Relaxed structures from a DFT study of Mo on Hf's site in HfO2 (P21/c)

They can include metastable forms and reference structures, such as a clean host or a free molecule. Learned potentials proposed many of the starting structures, and made any amorphous part.

A periodic cell (Hf47MoO96, net moment 2 μB), relaxed in HSE06:
144
Lattice="-4.2489 10.3633 -5.2169 4.2489 10.3633 5.2169 11.0918 -5.1816 -5.2374" pbc="T T T"
Hf 7.735 5.398 -8.93
O 6.167 6.517 -7.956
O 6.646 3.848 -7.731
O 6.642 9.033 -7.727
O 8.48 0.874 -7.047
O 3.362 6.053 -7.04
O 8.478 6.055 -7.043
O 8.483 11.239 -7.045
Hf 5.08 4.967 -6.755
Hf 5.065 10.162 -6.75
Hf 7.303 2.375 -6.316
Hf 2.19 7.556 -6.313
Hf 7.299 7.561 -6.319
O 9.015 -1.715 -6.03
O 3.908 3.467 -6.022
O 9.02 3.463 -6.041
O -1.206 8.644 -6.025
O 3.905 8.643 -6.028
O 9.018 8.648 -6.035
O 10.853 1.256 -5.353
O 10.851 6.439 -5.351
O 10.848 -3.923 -5.348
O 5.73 1.259 -5.321
O 0.624 6.436 -5.337
O 5.734 6.438 -5.344
O 0.621 11.631 -5.334
O 5.738 11.623 -5.346
O 10.849 11.62 -5.348
O 6.219 3.926 -5.12
O 1.099 9.108 -5.111
O 6.213 9.11 -5.115
O 2.925 12.063 -4.499
O 8.055 1.717 -4.441
O 2.933 6.9 -4.426
O 8.043 6.903 -4.431
O -2.177 12.079 -4.417
O 8.045 12.083 -4.432
Hf 9.766 2.806 -4.151
Hf 4.642 13.161 -4.16
Hf 9.759 -2.371 -4.145
Hf 4.662 2.81 -4.129
Hf -0.466 7.984 -4.137
Hf 4.651 7.986 -4.142
Hf 9.76 7.987 -4.148
Hf -0.459 13.169 -4.142
Hf 9.763 13.17 -4.149
Hf 6.876 0.235 -3.685
Hf 11.985 0.213 -3.713
Hf 1.763 5.397 -3.695
Hf 6.872 5.392 -3.706
Hf 11.982 5.396 -3.712
Hf 1.752 10.572 -3.708
Hf 6.872 10.579 -3.707
Hf 11.982 10.577 -3.712
Hf 6.864 15.759 -3.708
O 8.58 -0.865 -3.418
O 3.484 4.309 -3.414
O 8.597 4.318 -3.433
O -1.64 9.49 -3.412
O 3.473 9.492 -3.421
O 8.588 9.493 -3.42
O 3.47 14.656 -3.421
O 8.58 14.67 -3.425
O 10.423 1.335 -2.741
O 5.322 1.367 -2.668
O 0.194 6.514 -2.725
O 5.307 6.512 -2.731
O 10.413 6.512 -2.736
O 0.191 11.694 -2.727
O 5.299 11.701 -2.742
O 10.414 11.697 -2.73
O 5.303 16.88 -2.733
O 5.784 -1.329 -2.501
O 0.67 3.847 -2.498
O 5.808 3.834 -2.506
O 10.897 3.847 -2.51
O 0.674 9.03 -2.501
O 5.782 9.029 -2.504
O 10.895 9.028 -2.511
O 0.673 14.21 -2.506
O 5.783 14.21 -2.508
O 2.499 0.871 -1.808
O 7.611 0.895 -1.819
O 2.512 6.053 -1.813
O 7.615 6.059 -1.821
O 12.73 6.06 -1.829
O 7.611 11.236 -1.816
O 2.517 11.26 -1.844
O 2.504 16.415 -1.82
Hf 4.223 -0.208 -1.524
Hf 4.237 4.946 -1.531
Hf -0.898 4.964 -1.522
Hf 9.314 4.959 -1.542
Hf -0.897 10.147 -1.525
Hf 9.331 10.148 -1.53
Hf 4.22 10.151 -1.535
Hf -0.895 15.328 -1.526
Hf 4.22 15.326 -1.531
Hf 1.324 2.375 -1.085
Mo 6.42 2.37 -1.062
Hf 11.554 2.373 -1.106
Hf 1.332 7.552 -1.09
Hf 6.437 7.557 -1.093
Hf 11.547 7.557 -1.098
Hf 1.325 12.739 -1.09
Hf 6.444 12.743 -1.092
Hf 1.327 17.919 -1.09
O 8.1 3.447 -0.835
O 3.036 3.469 -0.799
O 13.262 3.47 -0.814
O 8.154 8.646 -0.811
O 3.04 8.655 -0.804
O 3.039 13.832 -0.802
O 4.875 6.427 -0.117
O 9.983 6.434 -0.128
O 4.878 11.62 -0.122
O 0.235 3.924 0.116
O 5.372 3.907 0.089
O 10.43 3.92 0.092
O 0.239 9.107 0.112
O 5.353 9.105 0.108
O 10.466 9.112 0.104
O 0.239 14.287 0.112
O 5.354 14.288 0.108
O 0.238 19.469 0.112
O 2.071 6.899 0.797
O 7.185 6.901 0.794
O 12.292 6.9 0.789
O 2.075 12.07 0.788
O 7.188 12.086 0.801
O 2.07 17.258 0.796
Hf 3.786 7.988 1.082
Hf 8.903 7.994 1.075
Hf 3.786 13.169 1.081
Hf 6.011 5.394 1.513
Hf 6.01 10.582 1.518
O 2.611 4.309 1.807
O 2.606 9.486 1.811
O 7.735 9.506 1.798
O 2.605 14.666 1.81
O 4.443 6.515 2.492
O 4.44 11.697 2.491
O 4.921 9.029 2.718
Hf 3.353 10.149 3.693

A periodic cell (Hf47MoO96, charge +1, net moment 1 μB), relaxed in HSE06:
144
Lattice="-4.2489 10.3633 -5.2169 4.2489 10.3633 5.2169 11.0918 -5.1816 -5.2374" pbc="T T T"
Hf 7.73 5.4 -8.931
O 6.17 6.519 -7.957
O 6.652 3.849 -7.732
O 6.656 9.039 -7.731
O 8.481 6.067 -7.05
O 8.472 0.871 -7.045
O 3.372 6.052 -7.043
O 8.419 11.303 -7.007
Hf 5.076 10.141 -6.763
Hf 5.086 4.968 -6.749
Hf 7.31 2.382 -6.313
Hf 2.188 7.552 -6.314
Hf 7.304 7.559 -6.32
O 9.018 -1.72 -6.036
O 3.91 3.471 -6.022
O 9.025 3.467 -6.026
O 3.906 8.643 -6.033
O -1.222 8.658 -6.014
O 9.004 8.681 -6.024
O 10.854 -3.925 -5.356
O 10.849 6.445 -5.352
O 10.829 11.627 -5.358
O 5.817 11.666 -5.4
O 5.749 1.256 -5.344
O 10.844 1.251 -5.339
O 0.617 6.44 -5.333
O 5.747 6.44 -5.343
O 0.623 11.625 -5.332
O 6.228 3.926 -5.111
O 1.099 9.104 -5.109
O 6.201 9.125 -5.12
O 8.021 12.095 -4.52
O 8.062 1.718 -4.427
O 2.938 6.888 -4.432
O 8.054 6.903 -4.433
O -2.184 12.085 -4.415
O 2.959 12.058 -4.438
Hf 9.763 -2.38 -4.154
Hf 4.653 2.808 -4.14
Hf 9.774 2.803 -4.141
Hf -0.467 7.989 -4.132
Hf 4.647 7.978 -4.144
Hf 9.769 7.982 -4.146
Hf -0.472 13.175 -4.129
Hf 4.654 13.181 -4.145
Hf 9.763 13.167 -4.144
Hf 6.872 0.218 -3.708
Hf 11.971 0.205 -3.741
Hf 1.757 5.395 -3.697
Hf 6.891 5.394 -3.695
Hf 11.997 5.397 -3.712
Hf 1.76 10.577 -3.702
Hf 6.87 10.558 -3.704
Hf 11.986 10.581 -3.712
Hf 6.876 15.752 -3.707
O 8.604 -0.86 -3.427
O 3.47 4.298 -3.406
O 8.635 4.312 -3.411
O -1.654 9.488 -3.408
O 3.473 9.476 -3.413
O 8.593 9.502 -3.431
O 3.473 14.666 -3.413
O 8.588 14.655 -3.427
O 5.312 11.688 -2.759
O 5.31 1.333 -2.73
O 10.464 1.359 -2.692
O 0.188 6.513 -2.72
O 5.32 6.512 -2.732
O 10.429 6.495 -2.736
O 0.195 11.7 -2.726
O 10.409 11.706 -2.75
O 5.306 16.877 -2.729
O 5.789 -1.333 -2.505
O 0.666 3.838 -2.502
O 5.792 3.848 -2.502
O 0.663 9.029 -2.492
O 5.797 9.03 -2.511
O 10.892 9.024 -2.515
O 0.662 14.214 -2.489
O 5.784 14.211 -2.507
O 10.972 3.786 -2.444
O 7.639 11.267 -1.859
O 2.507 0.882 -1.821
O 7.627 0.88 -1.825
O 7.638 6.047 -1.815
O 2.504 6.06 -1.814
O 12.739 6.065 -1.831
O 2.509 11.236 -1.819
O 2.497 16.419 -1.815
Hf 4.22 -0.214 -1.529
Hf 9.359 4.94 -1.519
Hf -0.901 4.963 -1.531
Hf 4.22 4.965 -1.529
Hf 4.221 10.142 -1.534
Hf 9.337 10.149 -1.536
Hf -0.898 10.151 -1.522
Hf -0.866 15.318 -1.507
Hf 4.219 15.33 -1.527
Mo 11.588 2.32 -1.098
Hf 1.329 2.372 -1.091
Hf 6.44 2.374 -1.09
Hf 6.452 7.549 -1.097
Hf 1.327 7.556 -1.085
Hf 11.55 7.556 -1.098
Hf 1.334 12.729 -1.091
Hf 6.445 12.741 -1.099
Hf 1.328 17.919 -1.095
O 3.032 3.478 -0.787
O 8.151 3.471 -0.8
O 13.129 3.457 -0.847
O 3.037 8.647 -0.801
O 8.158 8.655 -0.812
O 3.04 13.828 -0.802
O 4.878 6.438 -0.12
O 9.993 6.422 -0.119
O 4.879 11.621 -0.129
O 0.238 3.927 0.109
O 5.35 3.921 0.116
O 10.492 3.892 0.094
O 0.237 9.108 0.132
O 5.355 9.104 0.101
O 10.471 9.102 0.101
O 0.238 14.294 0.107
O 5.355 14.288 0.105
O 0.16 19.465 0.093
O 2.069 6.89 0.807
O 7.188 6.896 0.791
O 12.301 6.895 0.785
O 2.073 12.072 0.793
O 7.194 12.067 0.777
O 2.053 17.271 0.797
Hf 3.79 7.983 1.076
Hf 8.904 7.987 1.079
Hf 3.789 13.168 1.077
Hf 6.01 5.399 1.513
Hf 6.012 10.574 1.512
O 2.593 4.329 1.842
O 2.616 9.487 1.809
O 7.723 9.482 1.806
O 2.605 14.67 1.803
O 4.428 6.509 2.495
O 4.43 11.68 2.493
O 4.918 9.024 2.718
Hf 3.345 10.16 3.674

A periodic cell (Hf47MoO96, charge +2), relaxed in HSE06:
144
Lattice="-4.2489 10.3633 -5.2169 4.2489 10.3633 5.2169 11.0918 -5.1816 -5.2374" pbc="T T T"
Hf 7.742 5.39 -8.923
O 6.169 6.516 -7.947
O 6.646 3.851 -7.728
O 6.654 9.034 -7.726
O 8.505 0.899 -7.08
O 8.504 11.254 -7.059
O 3.354 6.055 -7.034
O 8.486 6.051 -7.048
Hf 5.084 4.973 -6.744
Hf 5.082 10.15 -6.749
Hf 7.316 2.382 -6.326
Hf 2.19 7.556 -6.318
Hf 7.298 7.552 -6.318
O -1.391 8.57 -6.067
O 9.023 -1.713 -6.036
O 3.909 3.464 -6.025
O 9.031 3.47 -6.034
O 9.018 8.642 -6.044
O 3.882 8.662 -6.017
O 5.748 1.261 -5.36
O 10.868 6.445 -5.351
O 10.853 -3.941 -5.336
O 10.859 1.251 -5.349
O 0.582 6.446 -5.342
O 5.727 6.444 -5.336
O 0.634 11.626 -5.347
O 5.737 11.63 -5.336
O 6.225 3.929 -5.121
O 0.985 9.104 -5.143
O 6.206 9.105 -5.112
O 8.086 12.046 -4.452
O 8.059 1.71 -4.448
O 2.903 6.915 -4.423
O 8.055 6.888 -4.441
O -2.177 12.079 -4.416
O 2.93 12.09 -4.421
Hf 4.669 2.811 -4.154
Hf 9.761 7.98 -4.153
Hf 9.767 -2.378 -4.141
Hf 9.768 2.81 -4.146
Hf -0.461 7.976 -4.103
Hf 4.642 7.989 -4.136
Hf -0.466 13.156 -4.147
Hf 4.641 13.177 -4.135
Hf 9.759 13.195 -4.139
Hf 6.887 0.209 -3.721
Hf 11.974 0.212 -3.715
Hf 1.761 5.395 -3.698
Hf 6.876 5.4 -3.704
Hf 12.008 5.392 -3.704
Hf 1.752 10.584 -3.701
Hf 6.874 10.575 -3.709
Hf 11.993 10.553 -3.704
Hf 6.874 15.768 -3.713
O 8.59 -0.879 -3.418
O 3.472 4.307 -3.43
O 8.587 4.299 -3.41
O -1.631 9.482 -3.425
O 3.456 9.492 -3.413
O 8.582 9.469 -3.415
O 3.451 14.7 -3.36
O 8.583 14.668 -3.415
O 10.432 11.686 -2.789
O 5.286 1.304 -2.732
O 10.424 1.334 -2.733
O 0.178 6.521 -2.731
O 5.301 6.511 -2.728
O 10.441 6.514 -2.741
O 0.194 11.701 -2.729
O 5.31 11.701 -2.733
O 5.285 16.87 -2.724
O 5.785 -1.341 -2.512
O 0.663 3.829 -2.504
O 5.781 3.83 -2.516
O 10.914 3.85 -2.509
O 0.674 9.026 -2.505
O 5.77 9.031 -2.487
O 10.915 9.033 -2.521
O 0.686 14.222 -2.507
O 5.778 14.212 -2.494
O 2.498 0.837 -1.797
O 7.618 0.884 -1.832
O 2.488 6.042 -1.815
O 12.748 6.046 -1.815
O 7.62 6.066 -1.82
O 7.627 11.239 -1.829
O 2.504 11.254 -1.821
O 2.433 16.542 -1.734
Hf 4.238 -0.181 -1.567
Hf -0.911 15.31 -1.551
Hf -0.89 4.96 -1.517
Hf 4.21 4.959 -1.55
Hf 9.338 4.969 -1.537
Hf 9.335 10.141 -1.544
Hf -0.89 10.157 -1.518
Hf 4.213 10.154 -1.527
Hf 4.276 15.305 -1.507
Hf 1.323 2.368 -1.08
Hf 6.454 2.376 -1.1
Hf 11.552 2.373 -1.096
Hf 1.323 7.558 -1.087
Hf 6.441 7.556 -1.091
Hf 11.56 7.556 -1.102
Hf 1.33 12.744 -1.089
Hf 6.454 12.728 -1.105
Mo 1.359 17.875 -1.116
O 3.047 3.443 -0.82
O 8.144 3.49 -0.784
O 13.263 3.477 -0.795
O 3.044 8.642 -0.803
O 8.144 8.656 -0.798
O 3.022 13.88 -0.784
O -0.117 16.888 -0.238
O 4.863 6.429 -0.121
O 9.988 6.441 -0.125
O 4.878 11.634 -0.125
O 0.247 3.913 0.114
O 5.352 3.931 0.093
O 10.465 3.923 0.111
O 0.256 9.108 0.12
O 10.468 9.103 0.091
O 0.215 14.329 0.105
O 5.36 14.292 0.097
O 0.274 19.433 0.115
O 5.34 9.11 0.16
O 2.01 17.316 0.718
O 2.077 6.892 0.793
O 7.177 6.884 0.808
O 12.3 6.897 0.785
O 2.08 12.086 0.8
O 7.194 12.067 0.789
Hf 3.772 7.966 1.066
Hf 8.903 7.979 1.067
Hf 3.793 13.159 1.084
Hf 5.985 5.367 1.463
Hf 6.04 10.6 1.505
O 2.627 4.318 1.796
O 2.685 9.496 1.829
O 7.718 9.471 1.818
O 2.62 14.689 1.798
O 4.5 6.522 2.511
O 4.463 11.652 2.495
O 4.983 8.869 2.87
Hf 3.354 10.14 3.731

A periodic cell (Hf47MoO96, charge -4), relaxed in HSE06:
144
Lattice="-4.2489 10.3633 -5.2169 4.2489 10.3633 5.2169 11.0918 -5.1816 -5.2374" pbc="T T T"
Mo 7.755 5.54 -8.323
O 5.853 6.696 -7.854
O 6.692 9.103 -7.758
O 6.706 3.727 -7.745
O 9.046 6.824 -7.262
O 8.491 0.883 -7.064
O 8.513 11.337 -7.098
O 3.336 6.022 -7.014
Hf 5.261 5.028 -6.81
Hf 5.095 10.12 -6.762
Hf 7.351 7.486 -6.435
Hf 7.313 2.358 -6.31
Hf 2.199 7.529 -6.306
O -1.187 8.623 -6.054
O 8.957 -1.643 -6.039
O 9.031 3.44 -6.007
O 3.949 3.471 -6.024
O 3.883 8.652 -6.018
O 8.929 8.893 -5.868
O 10.677 -3.781 -5.542
O 10.847 1.266 -5.356
O 5.737 11.635 -5.361
O 5.746 1.249 -5.334
O 0.622 6.427 -5.334
O 5.698 6.445 -5.253
O 10.894 6.457 -5.33
O 0.613 11.607 -5.345
O 10.852 11.609 -5.344
O 6.258 3.9 -5.087
O 1.106 9.104 -5.114
O 6.18 9.128 -5.119
O 8.122 6.813 -4.537
O -2.28 12.064 -4.481
O 8.069 1.687 -4.425
O 2.921 6.912 -4.405
O 2.95 12.066 -4.439
O 8.074 12.054 -4.45
Hf 9.818 -2.395 -4.182
Hf 4.661 2.833 -4.154
Hf 9.771 2.825 -4.151
Hf 9.758 8.004 -4.174
Hf 9.811 13.211 -4.167
Hf -0.486 8.043 -4.115
Hf 4.676 7.975 -4.15
Hf -0.614 13.086 -4.074
Hf 4.65 13.17 -4.143
Hf 6.887 0.208 -3.693
Hf 11.975 0.24 -3.724
Hf 1.749 5.412 -3.689
Hf 6.875 5.413 -3.739
Hf 11.974 5.402 -3.731
Hf 1.77 10.558 -3.698
Hf 6.89 10.57 -3.729
Hf 11.986 10.585 -3.719
Hf 6.91 15.767 -3.678
O -1.609 9.531 -3.468
O 8.583 -0.889 -3.411
O 3.46 4.307 -3.398
O 8.573 4.29 -3.403
O 3.496 9.487 -3.408
O 3.451 14.653 -3.404
O 8.612 14.675 -3.417
O 8.537 9.417 -3.334
O 0.324 11.7 -2.757
O 5.336 11.69 -2.76
O 5.312 1.336 -2.731
O 10.414 1.352 -2.742
O 0.181 6.532 -2.723
O 5.303 6.513 -2.699
O 10.396 6.514 -2.74
O 10.4 11.651 -2.745
O 5.29 16.868 -2.735
O 5.783 -1.349 -2.502
O 0.659 3.847 -2.514
O 5.771 3.856 -2.485
O 10.883 3.866 -2.492
O 5.804 9.015 -2.505
O 10.891 9.026 -2.513
O 0.689 9.05 -2.498
O 0.638 14.221 -2.451
O 5.773 14.204 -2.506
O 2.518 0.868 -1.853
O 7.636 6.092 -1.857
O 12.703 6.067 -1.854
O 7.617 0.879 -1.811
O 2.486 6.062 -1.803
O 7.626 11.238 -1.822
O 2.568 11.255 -1.817
O 2.486 16.405 -1.801
Hf -1.102 10.252 -1.632
Hf 4.219 -0.22 -1.529
Hf 4.189 4.943 -1.498
Hf -0.889 4.964 -1.526
Hf 9.33 4.973 -1.535
Hf 4.246 10.15 -1.545
Hf 9.333 10.136 -1.526
Hf -0.918 15.343 -1.501
Hf 4.208 15.336 -1.528
Hf 1.296 2.319 -1.079
Hf 6.412 2.376 -1.075
Hf 11.551 2.388 -1.099
Hf 6.43 7.539 -1.088
Hf 1.295 7.608 -1.091
Hf 11.554 7.553 -1.105
Hf 1.33 12.715 -1.095
Hf 6.497 12.769 -1.102
Hf 1.303 17.97 -1.075
O 3.019 3.452 -0.784
O 8.13 3.49 -0.796
O 13.196 3.533 -0.792
O 8.133 8.646 -0.78
O 3.052 8.659 -0.812
O 3.051 13.827 -0.803
O 4.915 11.627 -0.15
O 4.865 6.424 -0.107
O 9.969 6.443 -0.128
O 0.179 19.437 0.022
O 5.317 3.899 0.141
O 10.451 3.934 0.119
O 0.247 3.964 0.082
O 5.359 9.1 0.095
O 10.447 9.105 0.108
O 0.264 14.277 0.132
O 5.368 14.291 0.105
O 0.265 9.078 0.164
O 2.083 6.909 0.774
O 7.177 6.865 0.793
O 12.275 6.907 0.765
O 2.112 12.056 0.786
O 7.209 12.085 0.783
O 2.061 17.274 0.8
Hf 3.777 8.002 1.081
Hf 8.895 7.973 1.078
Hf 3.804 13.169 1.07
Hf 5.967 5.369 1.541
Hf 6.02 10.581 1.492
O 2.597 4.338 1.822
O 2.603 9.483 1.815
O 7.732 9.483 1.79
O 2.611 14.666 1.796
O 4.467 11.679 2.427
O 4.443 6.55 2.495
O 4.94 9.05 2.684
Hf 3.361 10.164 3.714

A periodic cell (Hf47MoO96, charge -3, net moment 1 μB), relaxed in HSE06:
144
Lattice="-4.2489 10.3633 -5.2169 4.2489 10.3633 5.2169 11.0918 -5.1816 -5.2374" pbc="T T T"
Mo 7.68 5.549 -8.394
O 5.769 6.662 -7.878
O 6.682 9.081 -7.762
O 6.65 3.761 -7.735
O 8.49 0.885 -7.057
O 8.493 11.279 -7.063
O 3.291 5.997 -6.999
O 8.834 6.273 -6.879
Hf 5.17 5.002 -6.797
Hf 5.097 10.119 -6.764
Hf 7.288 7.443 -6.446
Hf 7.304 2.366 -6.319
Hf 2.189 7.537 -6.304
O 8.973 -1.665 -6.049
O 3.93 3.454 -6.025
O 9.013 3.479 -6.017
O -1.199 8.635 -6.031
O 3.887 8.641 -6.028
O 8.99 8.72 -6.005
O 10.731 -3.825 -5.464
O 10.853 1.268 -5.353
O 5.73 11.633 -5.357
O 5.744 1.253 -5.344
O 0.621 6.429 -5.333
O 5.697 6.434 -5.281
O 10.933 6.437 -5.318
O 0.632 11.618 -5.342
O 10.844 11.598 -5.342
O 6.244 3.916 -5.099
O 1.098 9.115 -5.113
O 6.185 9.128 -5.13
O 8.059 1.707 -4.426
O 2.919 6.92 -4.397
O 8.035 6.883 -4.43
O -2.221 12.134 -4.361
O 2.945 12.086 -4.427
O 8.056 12.07 -4.447
Hf 9.799 -2.395 -4.176
Hf 4.659 2.822 -4.154
Hf 9.765 2.816 -4.151
Hf 4.675 7.981 -4.156
Hf 9.732 7.98 -4.187
Hf 9.794 13.208 -4.169
Hf -0.496 8.031 -4.118
Hf -0.514 13.134 -4.119
Hf 4.656 13.175 -4.144
Hf 6.884 0.208 -3.699
Hf 11.982 0.219 -3.714
Hf 1.755 5.403 -3.696
Hf 6.866 5.408 -3.714
Hf 11.998 5.411 -3.707
Hf 1.781 10.573 -3.705
Hf 6.877 10.576 -3.734
Hf 11.98 10.576 -3.718
Hf 6.887 15.771 -3.692
O 8.584 -0.874 -3.422
O 3.479 4.316 -3.413
O 8.58 4.3 -3.413
O -1.597 9.501 -3.367
O 3.507 9.508 -3.425
O 8.574 9.473 -3.41
O 3.465 14.673 -3.418
O 8.575 14.667 -3.427
O 5.312 1.333 -2.733
O 10.414 1.347 -2.743
O 0.192 6.523 -2.721
O 5.297 6.515 -2.704
O 10.4 6.513 -2.743
O 0.269 11.696 -2.729
O 5.322 11.693 -2.749
O 10.409 11.669 -2.744
O 5.277 16.88 -2.74
O 5.786 -1.344 -2.505
O 0.674 3.836 -2.495
O 5.781 3.844 -2.495
O 10.893 3.856 -2.517
O 0.768 9.014 -2.507
O 5.804 9.019 -2.509
O 10.889 9.026 -2.523
O 0.665 14.213 -2.479
O 5.768 14.201 -2.508
O 2.514 0.864 -1.812
O 7.617 0.87 -1.811
O 2.499 6.034 -1.797
O 7.61 6.05 -1.811
O 12.714 6.066 -1.837
O 2.542 11.24 -1.807
O 7.616 11.229 -1.824
O 2.49 16.409 -1.799
Hf 4.222 -0.219 -1.525
Hf 4.219 4.947 -1.512
Hf -0.887 4.961 -1.527
Hf 9.332 4.972 -1.539
Hf -0.84 10.117 -1.541
Hf 9.334 10.146 -1.546
Hf 4.244 10.151 -1.541
Hf -0.91 15.322 -1.512
Hf 4.213 15.341 -1.529
Hf 6.436 2.375 -1.091
Hf 11.55 2.381 -1.103
Hf 6.434 7.548 -1.091
Hf 1.344 7.552 -1.087
Hf 11.546 7.56 -1.107
Hf 1.346 12.737 -1.081
Hf 6.475 12.756 -1.1
Hf 1.296 17.961 -1.066
Hf 1.317 2.326 -1.024
O 3.052 3.443 -0.802
O 8.152 3.467 -0.812
O 13.205 3.513 -0.814
O 3.069 8.641 -0.815
O 8.147 8.641 -0.812
O 3.064 13.826 -0.802
O 4.867 6.433 -0.107
O 9.958 6.445 -0.135
O 4.901 11.625 -0.134
O 0.175 19.428 0.032
O 5.356 3.923 0.115
O 10.454 3.938 0.104
O 0.253 3.958 0.089
O 0.261 9.093 0.117
O 5.366 9.11 0.099
O 10.45 9.114 0.098
O 0.257 14.276 0.118
O 5.373 14.291 0.11
O 2.08 6.914 0.796
O 7.171 6.9 0.802
O 12.251 6.92 0.766
O 2.121 12.075 0.806
O 7.199 12.084 0.793
O 2.059 17.269 0.803
Hf 3.792 8.001 1.088
Hf 8.897 7.984 1.072
Hf 3.816 13.171 1.09
Hf 5.989 5.393 1.537
Hf 6.016 10.584 1.513
O 2.631 4.35 1.8
O 2.616 9.49 1.81
O 7.733 9.494 1.796
O 2.621 14.675 1.796
O 4.442 6.544 2.502
O 4.466 11.683 2.465
O 4.941 9.045 2.692
Hf 3.373 10.161 3.723

A periodic cell (Hf47MoO96, charge -2, net moment 2 μB), relaxed in HSE06:
144
Lattice="-4.2489 10.3633 -5.2169 4.2489 10.3633 5.2169 11.0918 -5.1816 -5.2374" pbc="T T T"
Hf 7.675 5.345 -8.929
O 6.156 6.538 -7.951
O 6.651 9.034 -7.732
O 6.781 3.969 -7.58
O 8.517 6.096 -7.055
O 8.515 0.9 -7.043
O 3.362 6.054 -7.022
O 8.479 11.212 -7.046
Hf 5.087 4.922 -6.786
Hf 5.081 10.145 -6.754
Hf 7.292 2.395 -6.333
Hf 2.187 7.548 -6.316
Hf 7.302 7.542 -6.328
O -1.158 8.594 -6.053
O 9.016 -1.703 -6.036
O 3.895 3.455 -6.008
O 9.046 3.463 -6.025
O 3.908 8.638 -6.034
O 9.019 8.639 -6.031
O 10.866 11.518 -5.365
O 5.682 11.614 -5.351
O 10.82 -3.89 -5.346
O 5.726 1.264 -5.32
O 10.856 1.258 -5.347
O 0.634 6.428 -5.333
O 5.742 6.429 -5.344
O 10.856 6.426 -5.347
O 0.619 11.61 -5.333
O 6.197 3.906 -5.072
O 1.118 9.107 -5.107
O 6.219 9.108 -5.124
O 8.05 1.722 -4.426
O 2.934 6.904 -4.415
O 8.045 6.895 -4.429
O -2.193 12.07 -4.422
O 2.925 12.091 -4.413
O 7.977 12.093 -4.443
Mo 9.783 13.167 -4.401
Hf 9.765 -2.372 -4.148
Hf 4.643 2.803 -4.127
Hf 9.766 2.811 -4.15
Hf -0.47 7.991 -4.145
Hf 4.661 7.983 -4.149
Hf 9.765 7.989 -4.145
Hf -0.482 13.15 -4.136
Hf 4.659 13.17 -4.144
Hf 6.87 0.226 -3.708
Hf 11.987 0.217 -3.712
Hf 1.758 5.397 -3.697
Hf 6.863 5.393 -3.71
Hf 11.996 5.395 -3.709
Hf 1.76 10.575 -3.696
Hf 6.883 10.601 -3.719
Hf 11.956 10.611 -3.7
Hf 6.924 15.732 -3.692
O 8.588 -0.859 -3.426
O 3.473 4.315 -3.407
O 8.582 4.308 -3.424
O -1.626 9.492 -3.414
O 3.483 9.495 -3.429
O 8.599 9.502 -3.432
O 3.471 14.672 -3.428
O 8.586 14.686 -3.41
O 5.303 1.336 -2.72
O 10.419 1.335 -2.735
O 0.201 6.522 -2.726
O 5.301 6.509 -2.732
O 10.416 6.517 -2.739
O 0.202 11.698 -2.724
O 5.294 11.695 -2.729
O 10.454 11.707 -2.687
O 5.303 16.88 -2.729
O 5.791 -1.336 -2.509
O 0.675 3.849 -2.497
O 5.778 3.847 -2.484
O 10.889 3.852 -2.52
O 0.683 9.031 -2.498
O 5.782 9.014 -2.512
O 10.901 9.028 -2.511
O 0.67 14.203 -2.497
O 5.771 14.204 -2.503
O 2.502 0.857 -1.812
O 7.606 0.87 -1.811
O 2.498 6.047 -1.799
O 7.612 6.049 -1.82
O 12.733 6.067 -1.826
O 2.503 11.223 -1.804
O 7.6 11.222 -1.808
O 2.501 16.408 -1.822
Hf 9.349 10.185 -1.551
Hf 4.213 -0.235 -1.531
Hf -0.898 4.971 -1.528
Hf 4.218 4.966 -1.518
Hf 9.336 4.967 -1.536
Hf -0.904 10.15 -1.533
Hf 4.228 10.145 -1.538
Hf -0.892 15.306 -1.523
Hf 4.211 15.34 -1.541
Hf 1.322 2.362 -1.077
Hf 6.433 2.374 -1.084
Hf 11.556 2.361 -1.091
Hf 1.324 7.563 -1.086
Hf 6.453 7.563 -1.099
Hf 11.553 7.559 -1.102
Hf 1.326 12.737 -1.08
Hf 6.439 12.738 -1.096
Hf 1.278 17.923 -1.056
O 13.26 3.466 -0.971
O 3.044 3.45 -0.813
O 8.148 3.466 -0.813
O 3.054 8.632 -0.822
O 8.17 8.641 -0.826
O 3.049 13.82 -0.811
O 4.879 6.441 -0.121
O 9.986 6.443 -0.137
O 4.869 11.616 -0.119
O 0.457 19.54 -0.003
O 0.242 3.931 0.112
O 5.341 3.923 0.116
O 10.46 3.928 0.089
O 0.258 9.103 0.117
O 5.363 9.108 0.088
O 10.47 9.122 0.096
O 0.249 14.25 0.125
O 5.352 14.288 0.112
O 2.068 6.91 0.807
O 7.187 6.905 0.79
O 12.283 6.928 0.79
O 2.072 12.089 0.802
O 7.17 12.085 0.801
O 2.078 17.26 0.799
Hf 3.79 7.997 1.081
Hf 8.913 7.983 1.066
Hf 3.783 13.18 1.086
Hf 6.005 5.405 1.527
Hf 6.003 10.57 1.516
O 2.607 4.301 1.789
O 2.634 9.528 1.768
O 7.736 9.498 1.783
O 2.608 14.678 1.807
O 4.426 6.515 2.483
O 4.448 11.705 2.496
O 4.925 9.022 2.672
Hf 3.378 10.151 3.712
